Relaxed structures: Pnma NiGe(001) on Fm-3m ScS(100)

3 cells of NiGe(001) on 4 of ScS(100), with [100] along [001]; the film is strained by +1.3% and −2.1% in the plane and +0.7% along its normal. The learned potential PET-MAD placed the film on the substrate, for up to three pairs of terminations. DFT then relaxed up to 6 Å on each side of the interface, with the rest of the substrate held and the rest of the film rigid, and the same atoms of each slab alone.

The interface (24 Ge, 24 Ni, 20 S and 20 Sc atoms), relaxed in r2SCAN+rVV10:
88
Lattice="3.6805 3.6805 0 -7.3609 7.3609 0 0 0 38.4" pbc="T T F"
S -1.84 5.516 7.492
S 1.84 5.516 7.492
S -5.521 9.196 7.492
S -1.841 9.196 7.492
Sc 0 3.675 7.797
Sc -3.681 7.355 7.797
Sc 0 7.355 7.797
Sc -3.681 11.036 7.797
Sc -1.839 5.517 10.177
Sc 1.841 5.517 10.177
Sc -5.52 9.197 10.177
Sc -1.839 9.197 10.177
S -0.001 3.676 10.259
S -3.682 7.356 10.259
S -0.001 7.356 10.259
S -3.682 11.037 10.259
Sc 0 0 12.803
S -1.84 1.84 12.803
S 1.84 1.84 12.803
Sc -3.68 3.68 12.803
Sc 0 3.68 12.803
S -5.521 5.521 12.803
S -1.84 5.521 12.803
Sc -3.681 7.361 12.803
S 0 0.006 15.416
Sc 1.832 1.853 15.406
S -3.683 3.688 15.415
S 0.002 3.693 15.387
Sc -1.841 5.523 15.403
Sc -1.833 1.854 15.487
S -3.692 7.361 15.465
Sc -1.853 9.197 15.458
S 1.829 1.882 17.922
S -1.82 5.531 17.916
Sc 0.049 3.753 17.988
S -1.893 9.193 18.04
S -1.818 1.866 18.052
Sc -3.741 7.321 18.353
Sc -0.2 7.391 19.238
Sc -3.709 10.967 19.164
Ge -0.275 3.375 20.649
Ge -2.611 5.959 20.562
Ge -5.106 8.354 20.588
Ni -2.841 8.21 21.129
Ni 2.074 3.264 21.261
Ni -0.373 5.698 21.258
Ni -2.294 3.932 21.743
Ni -4.646 6.308 21.75
Ni 0.259 1.388 21.768
Ge 1.625 5.279 22.329
Ge -0.901 7.702 22.374
Ge -3.28 10.136 22.369
Ge -3.528 7.485 23.38
Ge 1.36 2.58 23.46
Ge -1.079 5.003 23.452
Ni -0.971 2.678 24.096
Ni -3.411 5.152 24.066
Ni -5.858 7.606 24.072
Ni 0.882 4.54 24.707
Ni -1.579 6.998 24.67
Ni -4.01 9.433 24.673
Ge -0.458 0.727 25.331
Ge -2.923 3.196 25.331
Ge -5.364 5.647 25.331
Ge -0.263 3.388 26.34
Ge -2.717 5.842 26.34
Ge -5.171 8.295 26.34
Ni 2.067 3.263 26.989
Ni -0.387 5.717 26.989
Ni -2.841 8.171 26.989
Ni 0.242 1.438 27.606
Ni -2.211 3.892 27.606
Ni -4.665 6.346 27.606
Ge 1.6 5.249 28.192
Ge -0.854 7.703 28.192
Ge -3.308 10.157 28.192
Ge 1.378 2.573 29.315
Ge -1.076 5.027 29.315
Ge -3.53 7.48 29.315
Ni -0.931 2.717 29.858
Ni -3.385 5.171 29.858
Ni -5.838 7.624 29.858
Ni 0.952 4.6 30.4
Ni -1.502 7.053 30.4
Ni -3.956 9.507 30.4
Ge -0.464 0.726 30.963
Ge -2.918 3.179 30.963
Ge -5.371 5.633 30.963

The strained slab of Pnma NiGe(001) alone (24 Ge and 24 Ni atoms), relaxed in r2SCAN+rVV10:
48
Lattice="3.6805 3.6805 0 -7.3609 7.3609 0 0 0 24" pbc="T T F"
Ge -0.272 3.397 6.763
Ge -2.725 5.851 6.763
Ge -5.18 8.303 6.764
Ni 2.017 3.231 7.438
Ni -0.437 5.685 7.438
Ni -2.892 8.139 7.438
Ni 0.237 1.453 7.983
Ni -2.216 3.906 7.983
Ni -4.669 6.359 7.984
Ge 1.593 5.261 8.497
Ge -0.861 7.715 8.497
Ge -3.314 10.169 8.497
Ge 1.377 2.592 9.625
Ge -1.077 5.046 9.624
Ge -3.53 7.5 9.625
Ni -0.964 2.706 10.234
Ni -3.417 5.159 10.234
Ni -5.871 7.613 10.234
Ni 0.889 4.558 10.867
Ni -1.565 7.012 10.867
Ni -4.019 9.466 10.867
Ge -0.459 0.757 11.492
Ge -2.912 3.211 11.492
Ge -5.366 5.664 11.492
Ge -0.266 3.405 12.506
Ge -2.72 5.859 12.506
Ge -5.173 8.312 12.506
Ni 2.064 3.28 13.154
Ni -0.39 5.734 13.154
Ni -2.843 8.188 13.154
Ni 0.239 1.455 13.772
Ni -2.214 3.909 13.772
Ni -4.668 6.363 13.772
Ge 1.597 5.266 14.357
Ge -0.857 7.72 14.357
Ge -3.31 10.174 14.357
Ge 1.375 2.59 15.48
Ge -1.078 5.043 15.48
Ge -3.532 7.497 15.48
Ni -0.934 2.734 16.023
Ni -3.387 5.188 16.023
Ni -5.841 7.641 16.023
Ni 0.949 4.617 16.566
Ni -1.504 7.07 16.566
Ni -3.958 9.524 16.566
Ge -0.467 0.743 17.129
Ge -2.92 3.196 17.129
Ge -5.374 5.65 17.129
